Relaxed structures: Mn3Co on amorphous ZrO2

The learned potential PET-MAD made the oxide and the electrode by melting and quenching. DFT then relaxed the atoms toward forces of 0.1 eV/Å.

A periodic stack of oxide and electrode (Co26Mn77O84Zr42), relaxed in r2SCAN:
229
Lattice="10.5 0 0 0 10.5 0 0 0 24.9437" pbc="T T T"
Zr 2.99 2.605 0.005
Zr 0.742 6.025 0.231
Zr 9.069 9.358 0.655
Zr 9.658 2.392 0.809
O 7.767 7.622 0.752
Zr 6.406 1.052 0.942
O 0.144 4.244 1.022
O 4.842 2.688 1.145
O 3.123 0.279 1.161
O 10.414 0.437 1.226
O 10.415 7.751 1.199
O 4.665 8.036 1.209
O 7.586 2.812 1.344
O 7.32 9.852 1.736
Zr 6.347 4.431 1.77
O 4.464 5.516 1.773
O 2.186 2.617 1.952
O 1.724 5.989 2.116
Zr 1.559 0.079 2.42
Zr 6.653 7.924 2.351
O 2.235 8.635 2.423
O 7.224 5.888 2.838
Zr 3.503 7.055 2.798
O 5.511 0.904 2.916
O 9.906 2.645 2.932
Zr 0.956 4.112 3.023
Zr 3.979 2.412 3.16
Zr 0.521 7.515 3.23
O 10.056 5.655 3.532
O 0.071 9.523 3.512
O 5.702 3.713 3.627
O 8.194 8.107 3.709
O 5.133 7.691 3.822
O 2.477 0.946 4.012
O 2.893 4.047 3.967
O 8.168 0.754 4.149
O 2.164 6.976 4.443
Zr 8.464 6.242 4.689
Zr 6.152 0.675 4.832
Zr 9.253 2.422 4.927
O 0.592 3.441 5.015
Zr 9.13 9.589 5.008
O 4.521 2.063 5.181
O 10.119 7.542 5.328
O 8.302 4.286 5.488
O 4.598 9.888 5.473
Zr 6.035 3.989 5.631
O 6.468 6.148 5.606
O 7.059 9.432 5.649
Zr 2.914 0.322 5.936
O 10.058 0.818 5.876
Zr 5.46 7.985 5.904
O 7.02 2.159 5.966
Zr 2.453 3.728 5.953
O 1.587 9.369 6.113
O 4.325 4.56 6.466
Zr 1.639 7.315 6.456
O 3.697 7.389 6.678
O 2.445 2.009 6.919
O 1.588 5.203 7.02
Co 9.342 7.518 7.148
Mn 8.602 4.683 7.442
Mn 9.253 0.552 7.508
Co 6.833 6.482 7.534
Mn 7.588 9.463 7.519
Mn 7.084 1.736 7.853
Co 0.858 9.393 7.913
Mn 0.025 5.243 8.179
Co 9.026 2.7 8.316
Mn 4.75 4.938 8.272
Mn 4.322 7.374 8.482
Mn 3.112 2.085 8.702
Mn 2.183 4.47 8.796
Co 0.465 7.324 8.941
Mn 6.929 4.523 8.991
Mn 6.19 8.571 8.979
Mn 9.082 8.826 9.043
Mn 5.319 1.575 9.146
Mn 8.535 6.42 9.082
Mn 4.439 10.027 9.17
Mn 2.132 0.353 9.277
Mn 10.243 0.555 9.254
Mn 2.604 8.314 9.344
Mn 7.576 0.225 9.545
Mn 0.689 2.882 9.46
Mn 5.936 6.337 9.874
Mn 4.669 3.644 9.971
Co 9.257 4.247 10.036
Co 3.313 5.923 10.038
Co 7.21 2.633 10.098
Co 0.612 9.278 10.265
Mn 0.795 5.504 10.422
Mn 9.301 1.859 10.664
Mn 7.518 8.22 10.749
Mn 2.454 3.246 10.838
Mn 5.762 10.31 10.913
Mn 4.677 8.155 11.025
Mn 3.723 1.365 11.131
Mn 9.998 7.43 11.082
Mn 8.159 5.957 11.168
Mn 2.784 9.729 11.227
Co 1.237 1.152 11.284
Mn 9.042 9.884 11.366
Co 2.199 7.452 11.462
Mn 6.158 4.437 11.61
Co 0.273 3.405 11.704
Mn 5.752 2.035 11.838
Mn 7.664 0.945 12.144
Mn 8.243 3.3 12.154
Mn 4.24 6.144 12.156
Co 2.081 5.081 12.325
Mn 6.407 6.72 12.309
Mn 4.076 3.721 12.379
Mn 9.941 5.353 12.451
Co 0.53 9.494 12.508
Mn 9.989 1.405 12.833
Mn 6.758 9.114 12.769
Mn 4.495 10.064 12.798
Mn 8.907 7.857 12.934
Mn 0.798 7.1 13.216
Mn 1.681 2.683 13.33
Mn 2.158 0.363 13.395
Co 7.803 5.067 13.436
Mn 4.044 1.858 13.565
Mn 4.79 7.909 13.695
Mn 2.602 8.554 13.654
Mn 6.111 3.255 13.898
Mn 6.148 0.748 14.029
Mn 9.873 3.48 14.01
Mn 8.535 10.159 13.958
Mn 5.381 5.28 14.08
Co 8.092 2.047 14.278
Co 3.175 6.17 14.267
Mn 1.069 4.997 14.373
Co 7.109 7.056 14.426
Co 10.44 8.836 14.62
Co 3.234 3.897 14.674
Mn 9.502 6.568 14.758
Mn 0.212 0.897 14.915
Mn 6.171 9.185 15.091
Mn 4.033 10.156 15.058
Mn 2.497 1.323 15.422
Mn 7.821 4.549 15.532
Mn 1.461 7.249 15.497
Mn 4.778 2.242 15.684
Co 1.039 3.138 15.747
Mn 8.415 8.442 15.673
Mn 3.67 8.01 15.774
Co 1.727 9.683 15.782
Mn 7.58 0.506 16.015
Mn 5.631 6.952 16.042
Co 9.334 2.44 16.149
Co 10 4.807 16.131
Mn 6.782 2.667 16.306
Mn 4.273 5.339 16.392
Mn 9.7 10.245 16.386
Mn 2.056 5.232 16.469
Mn 5.505 0.336 16.663
Mn 8.069 6.267 16.661
Mn 3.044 2.84 16.845
Mn 10.384 7.739 16.767
Co 0.967 1.191 17.196
Co 6.953 8.69 17.215
O 6.531 3.351 17.999
O 4.414 5.468 18.326
O 5.193 0.447 18.471
O 1.684 5.113 18.51
O 8.09 5.645 18.511
O 3.244 2.303 18.645
O 0.561 7.554 18.594
Zr 10.147 5.751 18.838
Zr 6.23 6.535 18.817
Zr 0.376 9.584 18.949
Zr 4.811 3.55 19.062
Zr 2.842 6.873 19.068
O 6.726 8.473 19.095
O 1.188 1.007 19.157
O 8.036 1.545 19.176
O 10.069 3.662 19.175
O 2.567 9.023 19.209
Zr 8.045 3.447 19.404
Zr 3.389 0.306 19.468
Zr 6.921 10.486 19.565
Zr 1.486 3.091 19.66
O 9.012 9.603 19.726
O 4.645 7.242 20.079
O 6.255 4.764 20.179
O 3.213 4.09 20.415
O 5.446 2.416 20.77
O 9.705 5.919 20.799
O 5.06 10.134 20.894
O 2.286 6.586 20.998
O 2.791 1.102 21.247
O 0.537 8.976 21.338
O 8.309 3.25 21.429
O 0.94 3.551 21.635
O 7.431 0.205 21.666
Zr 5.288 8.188 21.704
Zr 8.988 9.303 21.732
O 7.339 7.953 21.859
Zr 5.924 4.145 22.141
Zr 2.624 4.696 22.249
O 9.903 0.617 22.378
Zr 4.831 1.207 22.408
Zr 9.602 4.782 22.439
Zr 1.734 7.876 22.524
O 3.527 8.829 22.529
O 7.506 5.305 22.585
O 4.533 5.645 22.575
Zr 1.385 0.747 22.818
Zr 8.263 1.756 22.844
O 3.947 3.125 22.919
O 1.031 5.903 23.057
O 6.346 2.385 23.288
O 3.304 0.88 23.723
O 5.531 7.696 23.732
O 9.006 8.689 23.725
Zr 7.568 6.958 23.791
O 9.283 3.183 23.857
O 1.495 9.568 23.874
O 9.39 5.981 24.138
O 1.127 2.078 24.313
O 5.461 0.03 24.38
O 2.62 7.36 24.534
O 2.766 4.669 24.554
Zr 4.398 6.194 24.728
Zr 3.626 9.401 24.723
O 8.288 0.826 24.783
O 6.297 5.378 24.884

A periodic stack of oxide and electrode (Co26Mn77O84Zr42), relaxed in r2SCAN:
229
Lattice="10.5 0 0 0 10.5 0 0 0 25.2575" pbc="T T T"
O 5.824 9.705 0.204
Zr 2.165 3.246 0.308
Zr 7.145 0.858 0.402
Zr 6.987 5.452 0.363
O 3.031 1.318 0.544
Zr 9.383 3.065 0.782
O 0.631 4.423 1.211
O 3.058 6.365 1.308
Zr 9.156 8.639 1.276
O 0.292 1.915 1.567
O 7.601 2.697 1.578
Zr 1.98 8.293 1.575
O 8.679 4.969 1.729
O 0.135 6.938 1.694
O 5.694 1.118 1.995
O 8.406 0.079 2.069
O 5.903 5.037 2.108
O 0.366 9.466 2.124
O 3.297 3.399 2.226
O 3.493 9.696 2.157
Zr 3.749 1.403 2.541
O 7.936 7.677 2.47
Zr 3.864 5.296 2.945
Zr 10.402 0.671 3.101
Zr 0.116 5.448 3.102
Zr 7.406 4.26 3.307
O 1.894 1.044 3.484
O 2.338 7.789 3.479
O 6.072 9.465 3.552
Zr 7.043 0.798 3.684
O 4.812 6.913 3.848
O 8.884 1.907 3.889
O 1.919 5.286 3.994
Zr 4.163 8.894 4.028
O 6.32 2.834 4.075
O 9.329 4.398 4.325
Zr 7.306 8.045 4.338
O 10.182 6.918 4.449
O 4.234 0.897 4.495
O 8.431 9.716 4.642
O 7.211 5.872 4.758
O 4.261 4.453 4.877
O 0.17 0.475 5.25
O 1.057 2.967 5.409
Zr 1.544 7.455 5.364
O 2.721 9.318 5.404
Zr 2.232 0.838 5.518
O 6.736 1.03 5.724
Zr 9.686 2.496 5.675
O 5.595 8.222 5.793
Zr 5.309 2.514 5.921
Zr 5.263 6.1 5.974
Zr 2.424 4.398 6.062
Zr 9.108 5.798 6.069
O 3.188 6.486 6.211
O 3.237 2.47 6.33
O 8.33 7.73 6.335
O 0.68 5.672 6.479
O 0.43 8.583 6.581
Zr 9.237 9.697 6.564
O 6.105 4.323 6.787
O 8.898 3.903 6.885
O 9.159 1.208 7.185
Co 6.268 0.534 7.447
Mn 5.348 8.863 7.563
Co 3.846 0.266 8.041
Co 4.754 4.205 8.135
Mn 7.81 7.277 8.137
Mn 3.451 6.653 8.157
Mn 1.319 8.751 8.216
Mn 3.007 2.458 8.261
Mn 6.926 5.248 8.315
Mn 0.734 5.516 8.393
Mn 10.238 1.347 8.632
Mn 9.175 3.869 8.787
Co 7.556 9.433 8.832
Mn 1.593 0.211 8.922
Mn 5.18 1.932 8.931
Mn 3.378 8.776 8.895
Mn 2.666 4.835 9.123
Mn 5.765 7.668 9.227
Mn 9.163 5.946 9.276
Mn 7.425 1.339 9.449
Mn 1.193 2.782 9.4
Co 10.042 8.207 9.404
Mn 5.535 10.201 9.513
Mn 6.81 3.521 9.763
Mn 5.052 5.589 9.88
Mn 1.433 6.849 9.962
Co 9.35 10.379 10.102
Mn 3.202 1.11 10.333
Mn 4.099 3.404 10.348
Mn 9.378 2.404 10.453
Mn 7.138 6.117 10.619
Co 3.755 7.4 10.615
Mn 8.021 8.178 10.713
Co 1.878 9.092 10.696
Mn 0.51 4.617 10.76
Mn 0.779 0.864 11.123
Co 7.206 10.301 11.087
Mn 5.551 1.79 11.228
Mn 2.911 5.296 11.341
Mn 9.677 6.818 11.289
Mn 8.655 4.461 11.358
Co 4.29 9.74 11.354
Co 2.061 2.829 11.558
Mn 5.911 8.14 11.722
Mn 6.227 4.169 11.789
Mn 10.309 9.04 11.855
Mn 7.708 2.215 12.013
Mn 5.03 6.048 12.153
Mn 1.349 6.96 12.29
Co 9.135 0.529 12.48
Mn 10.321 2.765 12.526
Mn 2.389 10.155 12.564
Mn 3.957 3.65 12.714
Mn 3.354 7.944 12.788
Mn 3.867 1.252 12.861
Mn 7.598 6.255 12.898
Mn 6.255 0.302 12.986
Mn 9.939 5.267 12.985
Co 7.834 8.862 12.951
Mn 1.671 4.548 13.082
Mn 0.717 0.599 13.527
Mn 5.894 2.595 13.522
Mn 9.761 7.549 13.537
Mn 8.033 3.873 13.742
Mn 4.612 9.519 13.845
Mn 2.07 2.322 14.022
Co 3.482 5.79 13.965
Mn 5.767 7.368 14.031
Co 1.192 8.801 14.048
Mn 5.769 4.893 14.079
Mn 9.382 9.768 14.517
Mn 7.715 1.355 14.622
Co 1.164 6.412 14.605
Mn 9.763 1.863 14.669
Mn 0.048 3.937 14.68
Mn 6.654 9.745 14.916
Co 2.864 10.489 14.897
Mn 4.986 1.178 15.071
Mn 7.84 7.736 15.055
Co 4.274 3.512 15.235
Mn 9.298 5.934 15.187
Co 3.331 8.037 15.156
Co 2.091 4.233 15.475
Mn 7.008 5.556 15.636
Co 6.578 3.111 15.749
Mn 0.829 0.287 15.877
Mn 10.231 8.135 15.872
Mn 8.738 3.837 15.974
Mn 4.656 5.766 16.108
Mn 5.551 7.704 16.144
Co 2.723 1.911 16.24
Co 2.54 6.367 16.416
Co 4.661 9.771 16.445
Co 0.503 2.598 16.499
Mn 9.258 0.392 16.587
Mn 6.812 0.825 16.612
Mn 0.352 5.343 16.578
Mn 1.538 8.612 16.64
Mn 7.982 9.161 16.737
Mn 4.877 2.067 17.119
Mn 8.572 2.324 17.331
Co 3.319 4.107 17.43
Mn 5.613 4.222 17.434
O 3.938 9.538 18.21
O 0.143 5.823 18.385
O 7.652 8.496 18.351
O 1.305 8.407 18.593
Zr 9.655 8.005 18.662
O 5.148 1.427 18.893
Zr 2.179 6.341 18.867
Zr 5.865 9.436 19.007
O 8.825 3.078 19.071
O 2.893 4.438 19.241
O 5.812 3.935 19.288
Zr 7.003 2.308 19.736
Zr 2.636 9.609 19.757
O 9.662 9.636 19.816
Zr 3.919 2.821 19.87
Zr 9.954 4.585 19.956
O 5.859 7.684 20.008
O 8.969 6.556 20.078
O 2.554 1.24 20.2
O 3.179 7.557 20.19
O 6.939 0.194 20.308
O 1.115 5.793 20.673
O 4.494 9.703 20.783
O 5.432 2.326 21.422
Zr 8.816 10.381 21.42
O 8.151 1.961 21.544
O 0.521 3.403 21.464
Zr 4.734 7.537 21.555
O 8.746 4.553 21.659
O 1.67 9.706 21.701
O 3.114 3.299 21.922
Zr 8.62 6.571 22.011
Zr 5.539 0.351 22.118
Zr 1.803 1.443 22.132
Zr 1.97 5.013 22.271
O 9.422 8.511 22.279
O 10.316 0.928 22.363
O 6.775 7.1 22.512
O 4.282 5.523 22.648
O 7.217 9.958 22.733
Zr 9.442 2.855 22.81
O 2.537 7.147 22.8
O 0.017 6.331 22.985
Zr 0.862 8.316 22.954
O 3.468 0.707 23.068
O 4.927 8.908 23.184
Zr 5.03 3.444 23.278
O 1.163 2.616 23.918
O 5.674 1.458 24.081
O 6.62 4.287 24.08
Zr 6.818 8.43 24.14
O 9.386 4.355 24.393
O 1.839 5.261 24.393
Zr 3.615 6.496 24.539
O 8.659 1.855 24.559
O 3.921 3.953 24.82
O 0.443 8.183 24.932
Zr 4.02 10.303 24.852
O 8.353 6.939 24.979
O 3.025 8.527 25.021
O 8.269 9.601 25.022
Zr 10.434 5.97 25.067
O 5.599 6.814 25.06

A periodic stack of oxide and electrode (Co26Mn77O84Zr42), relaxed in r2SCAN:
229
Lattice="10.5 0 0 0 10.5 0 0 0 25.1225" pbc="T T T"
O 5.442 2.517 0.01
Zr 7.454 9.404 0.039
O 2.863 2.121 0.079
O 5.413 5.455 0.1
Zr 3.741 4.14 0.157
Zr 7.574 2.148 0.318
O 9.517 3.109 0.306
O 1.503 8.17 0.451
O 0.782 0.686 0.672
O 9.445 8.708 0.815
O 8.623 0.504 0.933
O 2.676 5.721 1.041
O 6.169 0.209 1.131
O 7.717 5.927 1.151
O 3.306 10.135 1.223
O 10.482 5.797 1.526
O 1.343 3.325 1.767
Zr 5.762 6.584 1.787
O 7.037 8.287 1.903
O 4.409 8.019 2.029
Zr 2.301 1.439 2.145
O 7.401 3.056 2.159
Zr 9.744 3.777 2.268
O 4.13 4.012 2.304
Zr 2.373 8.472 2.291
Zr 8.995 7.08 2.381
Zr 9.879 10.349 2.424
O 4.338 1.414 2.505
Zr 5.281 9.862 2.857
Zr 2.288 4.88 2.989
O 1.403 10.283 2.971
O 10.007 1.892 3.138
Zr 5.671 2.813 3.222
O 10.458 8.355 3.21
O 8.732 5.16 3.346
O 2.286 6.836 3.588
O 5.919 5.998 3.659
O 6.368 0.927 3.839
O 3.586 9.563 3.915
O 0.465 4.282 4.09
O 8.795 10.089 4.139
O 2.188 1.987 4.204
O 8.516 7.269 4.545
O 6.143 8.964 4.592
O 3.105 4.745 4.93
Zr 0.273 2.345 5.101
Zr 2.45 0.066 5.226
O 5.595 3.178 5.172
Zr 9.317 5.331 5.267
Zr 6.417 7.022 5.277
Zr 10.025 8.72 5.367
Zr 7.244 10.467 5.368
O 0.351 0.369 5.483
O 8.978 3.249 5.671
O 0.269 6.684 5.736
Zr 2.584 6.636 5.761
O 1.693 8.697 5.803
O 4.496 7.267 5.982
O 7.397 5.368 6.173
O 3.717 1.214 6.293
Zr 3.711 3.27 6.307
O 8.249 9.029 6.488
O 1.525 3.053 6.69
Zr 7.193 3.299 6.818
O 7.139 1.248 6.94
O 5.286 4.193 7.494
Mn 0.433 6.379 7.628
Mn 1.72 4.66 7.734
Mn 1.635 8.892 7.701
Co 2.85 0.753 7.944
Mn 4.835 7.163 7.852
Mn 6.558 5.755 8
Mn 8.095 8.743 8.309
Mn 1.12 2.449 8.536
Co 9.998 4.463 8.582
Mn 4.088 5.35 8.701
Co 8.712 6.422 8.695
Mn 2.314 6.985 8.672
Co 3.748 9.306 8.679
Mn 10.203 8.428 8.791
Mn 6.97 1.172 8.871
Mn 0.685 0.03 8.964
Mn 9.556 1.886 9.035
Mn 5.257 3.228 9.169
Mn 3.155 2.732 9.397
Co 7.839 3.623 9.403
Mn 4.852 0.943 9.477
Co 6.145 9.515 9.518
Co 6.703 7.304 9.598
Mn 1.653 4.674 9.831
Mn 8.663 10.248 9.81
Co 4.462 7.559 10.098
Mn 2.265 0.675 10.275
Co 6.041 5.091 10.339
Mn 0.371 6.845 10.302
Mn 2.17 8.629 10.294
Mn 10.021 3.317 10.612
Mn 9.057 5.42 10.618
Mn 8.55 7.989 10.783
Mn 2.738 6.26 10.897
Mn 4.077 9.824 10.931
Mn 8.286 1.809 10.986
Co 0.077 0.927 11.145
Mn 6.247 2.748 11.123
Co 3.937 4.261 11.063
Mn 10.493 9.047 11.152
Mn 1.8 2.862 11.328
Mn 6.248 0.438 11.53
Co 4.101 1.724 11.563
Mn 6.157 8.601 11.706
Co 7.298 6.368 11.806
Mn 0.622 5.134 11.903
Mn 8.106 4.008 12.104
Mn 4.992 6.296 12.131
Mn 8.513 10.067 12.212
Mn 3.629 8.069 12.322
Co 1.349 7.456 12.37
Co 1.865 9.815 12.365
Co 9.538 6.716 12.636
Mn 10.122 2.676 12.797
Mn 5.819 4.242 12.777
Mn 2.119 1.442 12.959
Mn 2.789 5.664 13.113
Mn 8.005 1.602 13.243
Co 3.672 3.389 13.274
Mn 7.799 8.198 13.285
Mn 4.233 10.235 13.258
Mn 5.595 1.845 13.475
Mn 10.391 0.508 13.58
Co 1.393 3.835 13.615
Mn 10.298 8.763 13.639
Mn 6.515 10.124 13.818
Mn 9.552 4.646 13.934
Co 5.397 7.991 13.944
Mn 7.349 5.842 13.971
Mn 0.837 6.154 14.266
Mn 7.391 3.48 14.442
Mn 4.506 5.807 14.449
Mn 3.016 7.882 14.45
Co 2.179 10.058 14.694
Mn 3.64 1.546 14.898
Mn 8.582 10.012 14.862
Mn 1.352 1.896 15.027
Mn 9.09 7.099 15.105
Mn 9.231 2.26 15.253
Mn 5.241 3.331 15.258
Mn 2.84 4.107 15.34
Mn 4.667 9.967 15.535
Mn 6.898 1.339 15.609
Co 0.815 8.241 15.574
Mn 7.026 8.155 15.659
Mn 0.464 3.986 15.792
Mn 0.109 0.041 15.854
Mn 8.828 4.749 16.009
Mn 6.527 5.589 15.967
Co 2.455 6.323 16.113
Mn 4.692 7.28 16.14
Mn 5.017 1.341 16.736
Co 0.019 6.226 16.666
Co 2.944 8.776 16.652
Co 2.391 0.648 16.813
Mn 4.594 5.002 16.762
Mn 9.316 8.611 16.827
Mn 6.954 9.826 16.848
Mn 6.934 3.56 16.858
Mn 8.912 0.962 16.986
Mn 2.905 2.97 16.985
Mn 0.556 2.276 17.082
Co 8.11 6.623 17.215
O 1.533 6.181 17.863
O 3.688 4.224 18.339
O 2.362 9.814 18.26
O 9.905 1.723 18.517
O 4.824 1.222 18.643
Zr 4.481 9.637 18.626
O 6.988 3.53 18.745
O 10.125 8.405 18.667
O 6.57 9.553 18.69
Zr 0.398 10.305 18.747
Zr 3.27 6.253 18.941
Zr 5.043 3.042 19.369
Zr 0.169 6.37 19.393
O 9.624 4.561 19.463
O 7.073 6.372 19.536
O 4.641 7.705 19.457
Zr 8.12 8.511 19.467
Zr 0.27 2.926 20.131
O 1.218 1.02 20.271
Zr 7.806 4.607 20.282
O 1.843 7.434 20.295
O 1.424 4.684 20.414
O 9.156 10.101 20.45
O 4.087 5.482 20.764
O 9.326 7.085 20.78
O 3.877 10.089 20.804
O 3.708 2.671 20.943
O 6.181 3.652 21.104
Zr 5.658 6.785 21.076
O 9.101 2.628 21.229
O 6.925 8.537 21.369
O 6.591 0.967 21.451
Zr 2.667 1.043 21.665
Zr 8.612 0.779 22.011
Zr 2.67 4.431 22.089
Zr 2.375 8.057 22.109
O 7.278 5.862 22.168
O 4.422 7.947 22.238
Zr 5.467 9.823 22.181
O 1.5 2.685 22.358
Zr 8.865 7.489 22.697
Zr 5.812 2.583 22.786
O 4.37 1.033 23.032
O 2.369 6.292 23.025
O 1.979 9.954 22.969
O 0.424 7.889 23.212
O 4.281 3.958 23.262
O 10.244 1.061 23.424
O 8.881 9.469 23.372
O 7.248 0.933 23.795
O 7.352 3.541 23.792
O 9.47 5.924 23.94
O 7.329 7.566 24.138
O 5.482 9.5 24.171
O 1.7 4.32 24.257
Zr 7.38 5.496 24.346
Zr 0.275 9.687 24.346
Zr 0.782 2.453 24.54
Zr 0.961 6.281 24.801
Zr 4.509 0.64 25.11

A periodic stack of oxide and electrode (Co26Mn77O84Zr42), relaxed in r2SCAN:
229
Lattice="10.5 0 0 0 10.5 0 0 0 24.8346" pbc="T T T"
Zr 0.556 7.159 0.001
Zr 3.769 9.502 0.044
O 6.231 3.825 0.05
Zr 7.866 5.252 0.148
O 8.264 0.036 0.218
O 8.831 3.053 0.204
Zr 7.416 8.672 0.178
Zr 6.983 1.8 0.366
Zr 4.429 5.791 0.445
O 2.401 6.061 0.611
O 0.163 1.303 1.062
O 4.212 7.819 1.143
O 8.501 7.268 1.235
O 0.764 3.823 1.259
O 0.137 9.108 1.443
O 2.826 10.276 1.601
O 3.728 4.161 1.694
O 5.441 1.473 1.835
O 6.348 9.111 1.953
O 8.286 4.595 2.125
O 5.858 6.056 2.08
O 0.448 6.594 2.051
O 7.881 1.749 2.282
Zr 9.585 2.928 2.261
Zr 1.885 5.179 2.445
Zr 1.125 0.151 2.558
Zr 4.185 2.594 2.942
Zr 5.019 7.713 3.003
Zr 9.702 7.885 3.072
Zr 6.739 0.233 3.216
O 2.422 1.649 3.45
O 3.362 6.538 3.43
O 8.54 9.684 3.413
Zr 7.025 5.19 3.555
O 10.325 1.532 3.686
O 0.103 4.161 3.785
O 5.51 3.84 3.988
O 0.499 9.357 4.144
O 2.708 4.1 4.222
O 8.282 6.723 4.171
O 5.669 9.172 4.417
O 5.181 1.312 4.496
O 5.743 6.488 4.794
O 0.295 6.855 4.798
Zr 1.238 2.676 4.874
O 7.663 1.153 5.007
Zr 9.371 0.084 5.147
O 7.897 4.087 5.102
Zr 3.995 5.366 5.247
Zr 9.668 5.302 5.488
O 2.803 9.791 5.617
Zr 6.418 2.688 5.742
Zr 1.524 8.181 5.893
Zr 4.692 10.315 5.939
Zr 7.103 7.729 6.049
O 8.577 9.002 6.017
O 0.548 1.001 6.056
O 3.062 6.927 6.117
O 0.11 3.726 6.423
O 4.627 3.67 6.363
O 8.384 6.313 6.814
O 5.684 8.826 6.972
O 5.737 1.192 7.149
Mn 2.073 0.377 7.18
Co 3.173 2.665 7.2
Mn 0.685 2.163 7.63
Co 4.374 4.754 7.936
Co 3.273 6.974 8.042
Mn 0.145 4.568 8.156
Mn 9.742 6.855 8.242
Co 0.998 8.601 8.342
Co 8.61 3.287 8.369
Mn 7.567 5.622 8.398
Co 6.868 1.708 8.551
Mn 4.584 0.833 8.676
Mn 2.117 3.905 8.722
Mn 3.214 9.537 8.741
Mn 1.348 6.37 8.812
Mn 5.76 8.618 8.818
Co 8.999 1.008 8.978
Mn 2.436 1.516 9.117
Mn 6.342 3.9 9.112
Mn 0.607 0.211 9.162
Co 9.25 9.116 9.157
Co 5.431 6.27 9.37
Co 4.204 3.089 9.492
Mn 7.625 7.356 9.671
Mn 7.172 10.073 9.66
Mn 0.065 2.669 9.781
Mn 9.182 4.849 10.039
Mn 3.27 5.434 10.082
Mn 3.908 7.843 10.098
Mn 10.145 7.175 10.417
Mn 8.196 2.716 10.53
Mn 0.887 5.125 10.58
Mn 5.872 1.942 10.675
Mn 2.549 9.814 10.677
Mn 5.064 9.965 10.692
Mn 2.33 3.167 10.948
Mn 6.804 4.997 10.909
Mn 3.695 1.313 11.139
Co 0.236 9.226 11.076
Mn 9.495 0.738 11.227
Co 1.931 7.316 11.252
Mn 1.292 1.119 11.368
Co 8.373 9.039 11.401
Mn 4.723 4.114 11.53
Mn 6.106 7.649 11.466
Mn 8.386 6.54 11.707
Mn 7.197 0.606 11.833
Mn 4.415 6.398 11.871
Mn 0.152 3.33 11.98
Mn 8.603 4.362 12.407
Co 2.334 4.833 12.497
Mn 3.905 8.898 12.503
Mn 6.607 3.013 12.577
Mn 0.21 5.806 12.759
Mn 5.07 0.94 12.912
Mn 1.511 9.302 12.883
Mn 6.267 9.41 12.911
Mn 8.723 2.003 12.954
Mn 9.94 7.896 12.99
Mn 3.969 2.899 13.163
Mn 6.553 5.528 13.268
Mn 0.354 1.146 13.363
Mn 2.532 7.025 13.424
Mn 7.653 7.77 13.417
Mn 2.796 0.617 13.479
Mn 1.809 2.803 13.649
Co 8.599 10.096 13.582
Mn 4.208 5.294 13.8
Co 10.178 3.717 14.208
Mn 8.884 5.87 14.24
Mn 4.977 7.448 14.2
Mn 6.913 1.192 14.413
Mn 0.15 9.751 14.604
Mn 7.932 3.568 14.654
Mn 4.696 9.92 14.74
Mn 5.686 3.698 14.754
Mn 0.731 7.444 14.814
Mn 2.747 9.02 14.815
Mn 1.511 5.059 14.87
Co 9.46 1.57 15.139
Mn 6.822 9.162 15.232
Co 4.619 1.661 15.265
Mn 9.047 8.208 15.336
Mn 3.375 3.763 15.396
Mn 6.872 6.858 15.414
Co 1.521 0.943 15.505
Mn 2.981 6.662 15.714
Co 4.896 5.614 16.037
Co 9.806 5.142 16.07
Co 8.423 10.376 16.116
Mn 0.93 3.146 16.227
Mn 7.247 4.963 16.285
Mn 6.894 2.308 16.469
Co 4.968 8.168 16.518
Mn 5.928 0.109 16.636
Mn 0.857 9.326 16.579
Co 3.395 10.374 16.667
Mn 9.017 3.129 16.814
Mn 2.901 2.209 16.912
Mn 5.032 3.459 16.992
Co 0.686 6.584 16.953
Mn 2.541 8.136 17.037
Co 2.542 4.825 17.208
O 0.062 2.95 17.983
O 7.494 5.812 18.134
O 7.852 2.296 18.157
O 0.176 9.964 18.269
O 3.129 0.837 18.371
O 5.394 7.852 18.513
O 6.109 10.438 18.528
Zr 8.155 0.202 18.602
Zr 0.986 1.285 18.786
O 5.126 4.156 18.848
O 0.066 6.641 18.795
O 2.856 7.848 18.841
Zr 7.193 3.991 19.071
Zr 0.459 4.711 19.086
Zr 4.173 6.194 19.121
O 2.582 4.777 19.231
Zr 7.232 7.323 19.322
Zr 4.27 9.68 19.315
Zr 0.833 8.416 19.394
Zr 3.781 2.667 19.471
O 8.595 8.846 19.562
O 9.598 1.228 19.875
O 9.005 4.379 20.076
O 1.896 2.191 20.407
O 2.325 9.598 20.435
O 5.897 6.141 20.456
O 4.45 1.004 20.692
O 6.814 3.018 20.886
O 7.41 0.14 21.053
O 0.717 5.148 21.124
O 3.45 6.785 21.125
O 5.176 8.894 21.073
O 8.212 6.976 21.286
O 3.949 3.63 21.375
O 0.28 8.405 21.359
Zr 8.573 1.866 21.535
Zr 8.772 9.025 21.762
Zr 9.274 5.295 21.948
Zr 2.534 5.152 22.019
Zr 2.404 8.474 22.204
Zr 5.678 0.135 22.323
Zr 2.816 1.762 22.339
Zr 5.597 7.162 22.352
O 9.747 3.233 22.501
O 9.485 0.282 22.594
Zr 5.765 3.579 22.646
O 7.487 4.836 22.869
O 6.951 8.804 22.877
O 3.419 10.279 22.872
O 7.062 1.783 23.101
O 1.62 6.663 23.076
O 4.562 5.309 23.227
O 4.601 1.992 23.26
O 2.062 3.59 23.275
O 4.086 7.918 23.434
O 1.192 1.228 23.549
O 9.429 8.428 23.837
O 9.766 5.601 24.065
O 1.577 8.966 24.136
Zr 0.361 2.978 24.248
O 6.431 6.756 24.388
O 5.613 10.28 24.446
Zr 10.322 10.278 24.424
